Relaxed surfaces of Sc3B4In (P-6m2)

Miller indices refer to the conventional cell with roughly a = 3.2 Å, c = 11.8 Å. A slab's termination, or an adsorbate's site, needn't be the most stable one. Unless it was free, the lattice is the bulk crystal's, which may come from another functional.

A (0001) slab (4 B, 1 In and 3 Sc atoms), relaxed in r2SCAN with the first 4 atoms held:
8
Lattice="3.1801 0 0 -1.59 2.754 0 0 0 24.3872" pbc="T T F"
Sc 0 0 10.903
B 1.59 0.918 12.684
B 0 1.836 12.674
Sc 0 0 14.356
Sc 0 0 7.434
B 1.59 0.918 9.136
B 0 1.836 9.137
In 0 1.836 16.956
